Relaxed structures: R-3m Bi2Te3(0001) on Fd-3m C(111)

1 cell of Bi2Te3(0001) on 3 of C(111), with [11-20] along [1-21]; the film is strained by −0.8% and −0.8% in the plane and +0.9% along its normal. The learned potential PET-MAD placed the film on the substrate, for up to three pairs of terminations. DFT then relaxed up to 6 Å on each side of the interface, with the rest of the substrate held and the rest of the film rigid, and the same atoms of each slab alone.

The interface (6 Bi, 42 C, 3 H and 9 Te atoms), relaxed in r2SCAN+rVV10:
60
Lattice="0 4.3586 0 -3.7747 -2.1793 0 0 0 60.48" pbc="T T F"
H -3.773 0.726 7.749
H -1.257 0.726 7.749
H -2.515 2.905 7.749
C -3.774 0.726 8.849
C -1.258 0.726 8.849
C -2.516 2.905 8.849
C -3.774 -0.727 9.333
C -2.516 1.452 9.333
C -1.258 3.632 9.333
C -2.516 1.452 10.875
C 0 1.452 10.875
C -1.258 3.632 10.875
C -2.516 0 11.387
C -3.774 2.179 11.387
C -1.258 2.179 11.387
C -2.516 0 12.925
C 0 0 12.925
C -1.258 2.179 12.925
C -2.516 -1.453 13.438
C -1.258 0.726 13.438
C 0 2.906 13.438
C -2.516 -1.453 14.979
C -1.258 0.726 14.979
C 0 2.906 14.979
C -1.258 -0.726 15.493
C -2.516 1.453 15.493
C 0 1.453 15.493
C -1.258 -0.726 17.034
C -2.516 1.453 17.034
C 0 1.453 17.034
C -2.516 0 17.548
C 0 0 17.548
C -1.258 2.179 17.548
C -2.518 0.004 19.096
C -0.004 -0.002 19.096
C -1.256 2.178 19.096
C -2.517 -1.453 19.574
C -1.259 0.726 19.607
C -0.001 2.906 19.608
C -2.519 -1.452 21.102
C -0.002 2.907 21.241
C -1.261 0.728 21.263
C -3.748 -0.74 21.616
C -1.289 -0.744 21.617
C -2.521 1.49 21.627
Te -2.468 2.876 23.714
Bi -1.206 0.711 25.535
Te -3.658 0.782 27.588
Bi -2.391 -1.37 29.671
Te -1.134 0.806 31.411
Te -3.649 0.809 34.449
Bi -2.389 -1.369 36.186
Te -1.13 0.808 38.242
Bi -3.65 0.809 40.299
Te -2.393 -1.373 42.038
Te -1.132 0.809 45.077
Bi -3.647 0.811 46.814
Te -2.387 -1.369 48.865
Bi -1.127 0.811 50.945
Te -3.644 0.809 52.671

The slab of Fd-3m C(111) alone (42 C and 3 H atoms), relaxed in r2SCAN+rVV10:
45
Lattice="0 4.3586 0 -3.7747 -2.1793 0 0 0 28" pbc="T T F"
H -3.773 0.726 7.023
H -1.257 0.726 7.023
H -2.515 2.905 7.023
C -3.774 0.726 8.123
C -1.258 0.726 8.123
C -2.516 2.905 8.123
C -3.774 -0.727 8.607
C -2.516 1.452 8.607
C -1.258 3.632 8.607
C -2.516 1.452 10.149
C 0 1.452 10.149
C -1.258 3.632 10.149
C -2.516 0 10.662
C -3.774 2.179 10.662
C -1.258 2.179 10.662
C -2.516 0 12.199
C 0 0 12.199
C -1.258 2.179 12.199
C -2.516 -1.453 12.713
C -1.258 0.726 12.713
C 0 2.906 12.713
C -2.516 -1.453 14.254
C -1.258 0.726 14.254
C 0 2.906 14.254
C -1.258 -0.726 14.768
C -2.516 1.453 14.768
C 0 1.453 14.768
C -1.258 -0.726 16.309
C -2.516 1.453 16.309
C 0 1.453 16.309
C -2.516 0 16.822
C 0 0 16.822
C -1.258 2.179 16.822
C -2.51 0.002 18.38
C -3.766 2.181 18.379
C -1.256 2.177 18.38
C -3.771 0.726 18.861
C -1.25 0.725 18.863
C -2.509 2.908 18.864
C -3.75 0.713 20.543
C -1.233 0.713 20.549
C -2.492 2.892 20.551
C -3.748 -0.74 20.813
C -2.49 1.438 20.813
C -1.231 3.617 20.814

The strained slab of R-3m Bi2Te3(0001) alone (6 Bi and 9 Te atoms), relaxed in r2SCAN+rVV10:
15
Lattice="0 4.3586 0 -3.7747 -2.1793 0 0 0 43.2" pbc="T T F"
Te -2.473 -1.416 7.181
Bi -1.211 0.771 8.905
Te -3.73 0.767 10.965
Bi -2.467 -1.404 13.027
Te -1.21 0.772 14.766
Te -3.725 0.775 17.805
Bi -2.465 -1.403 19.542
Te -1.206 0.774 21.598
Bi -3.725 0.775 23.654
Te -2.468 -1.407 25.394
Te -1.208 0.775 28.432
Bi -3.723 0.776 30.169
Te -2.462 -1.403 32.221
Bi -1.203 0.777 34.3
Te -3.72 0.774 36.026
